Relaxed structures: Fm-3m Ar(100) on I4/mmm XeF2(101)

5 cells of Ar(100) on 4 of XeF2(101), with [031] along [10-1]; the film is strained by +0.5% and −0.5% in the plane and +0.1% along its normal. The learned potential PET-MAD placed the film on the substrate, for up to three pairs of terminations. DFT then relaxed up to 6 Å on each side of the interface, with the rest of the substrate held and the rest of the film rigid, and the same atoms of each slab alone.

The interface (Ar35F48Xe24), relaxed in r2SCAN+rVV10:
107
Lattice="0 8.1428 0 -8.2253 0 0 0 0 53.76" pbc="T T F"
F -6.194 3.409 7.301
F -2.081 3.409 7.301
F -4.137 7.48 7.301
F -0.025 7.48 7.301
Xe -6.19 1.685 8.358
Xe -2.077 1.685 8.358
Xe -4.133 5.757 8.358
Xe -0.021 5.757 8.358
F -4.128 4.013 9.4
F -0.015 4.013 9.4
F -6.184 8.084 9.4
F -2.071 8.084 9.4
F -4.119 1.534 10.916
F -0.006 1.534 10.916
F -6.175 5.605 10.916
F -2.062 5.605 10.916
Xe -6.174 3.882 11.988
Xe -2.061 3.882 11.988
Xe -4.117 7.954 11.988
Xe -0.005 7.954 11.988
F -6.169 2.16 13.052
F -2.056 2.16 13.052
F -4.113 6.231 13.052
F 0 6.231 13.052
F -4.113 3.657 14.558
F 0 3.657 14.558
F -6.169 7.728 14.558
F -2.056 7.728 14.558
Xe -4.113 1.911 15.58
Xe 0 1.911 15.58
Xe -6.169 5.983 15.58
Xe -2.056 5.983 15.58
F -4.113 0.166 16.601
F 0 0.166 16.601
F -6.169 4.237 16.601
F -2.056 4.237 16.601
F -6.169 1.663 18.108
F -2.056 1.663 18.108
F -4.113 5.734 18.108
F 0 5.734 18.108
Xe -4.113 3.989 19.129
Xe 0 3.989 19.129
Xe -6.169 8.06 19.129
Xe -2.056 8.06 19.129
F -4.113 2.243 20.151
F 0 2.243 20.151
F -6.169 6.314 20.151
F -2.056 6.314 20.151
F -6.169 3.74 21.657
F -2.056 3.74 21.657
F -4.113 7.811 21.657
F 0 7.811 21.657
Xe -6.154 2.031 22.728
Xe -2.048 2.034 22.723
Xe -8.223 6.098 22.714
Xe -4.108 6.101 22.723
F -6.136 0.321 23.799
F -2.037 0.319 23.781
F -8.224 4.379 23.766
F -4.103 4.39 23.788
F -2.026 5.924 25.34
F -8.195 1.863 25.353
F -4.088 1.866 25.355
F -6.16 5.938 25.366
Xe -8.197 0.14 26.404
Xe -4.069 0.13 26.377
Xe -6.149 4.205 26.391
Xe -2.024 4.201 26.384
F -6.146 2.471 27.394
F -2.006 2.486 27.421
F -4.04 6.539 27.38
F -8.2 6.567 27.441
Ar -4.026 3.291 29.948
Ar -2.292 8.138 29.957
Ar -0.68 4.807 30.087
Ar -5.709 6.538 30.138
Ar -7.287 1.594 30.239
Ar -4.75 0.838 32.836
Ar -6.392 4.09 32.843
Ar -3.104 5.722 32.823
Ar -8.08 7.322 32.847
Ar -1.496 2.454 32.86
Ar -2.28 0.017 35.458
Ar -7.215 1.646 35.458
Ar -3.925 3.275 35.458
Ar -0.635 4.903 35.458
Ar -5.57 6.532 35.458
Ar -4.748 0.832 38.048
Ar -1.457 2.46 38.048
Ar -6.393 4.089 38.048
Ar -3.103 5.717 38.048
Ar -8.038 7.346 38.048
Ar -2.28 0.017 40.638
Ar -7.215 1.646 40.638
Ar -3.925 3.275 40.638
Ar -0.635 4.903 40.638
Ar -5.57 6.532 40.638
Ar -4.755 0.82 43.42
Ar -1.465 2.448 43.42
Ar -6.4 4.077 43.42
Ar -3.11 5.705 43.42
Ar -8.045 7.334 43.42
Ar -7.248 1.621 46.149
Ar -3.958 3.25 46.149
Ar -0.668 4.879 46.149
Ar -5.603 6.507 46.149
Ar -2.313 8.136 46.149

The strained slab of Fm-3m Ar(100) alone (Ar35), relaxed in r2SCAN+rVV10:
35
Lattice="0 8.1428 0 -8.2253 0 0 0 0 30.24" pbc="T T F"
Ar -7.098 1.671 7.047
Ar -5.459 6.567 7.05
Ar -2.161 0.041 7.053
Ar -3.807 3.297 7.051
Ar -0.525 4.924 7.051
Ar -4.613 0.873 9.789
Ar -1.322 2.495 9.783
Ar -6.255 4.109 9.779
Ar -2.961 5.77 9.782
Ar -7.904 7.391 9.789
Ar -2.112 0.082 12.501
Ar -7.048 1.711 12.501
Ar -3.757 3.34 12.501
Ar -0.467 4.968 12.501
Ar -5.402 6.597 12.501
Ar -4.58 0.897 15.091
Ar -1.29 2.525 15.091
Ar -6.225 4.154 15.091
Ar -2.935 5.782 15.091
Ar -7.87 7.411 15.091
Ar -2.112 0.082 17.682
Ar -7.048 1.711 17.682
Ar -3.757 3.34 17.682
Ar -0.467 4.968 17.682
Ar -5.402 6.597 17.682
Ar -4.587 0.885 20.463
Ar -1.297 2.513 20.463
Ar -6.232 4.142 20.463
Ar -2.942 5.77 20.463
Ar -7.877 7.399 20.463
Ar -2.145 0.058 23.193
Ar -7.08 1.687 23.193
Ar -3.79 3.315 23.193
Ar -0.5 4.944 23.193
Ar -5.435 6.572 23.193
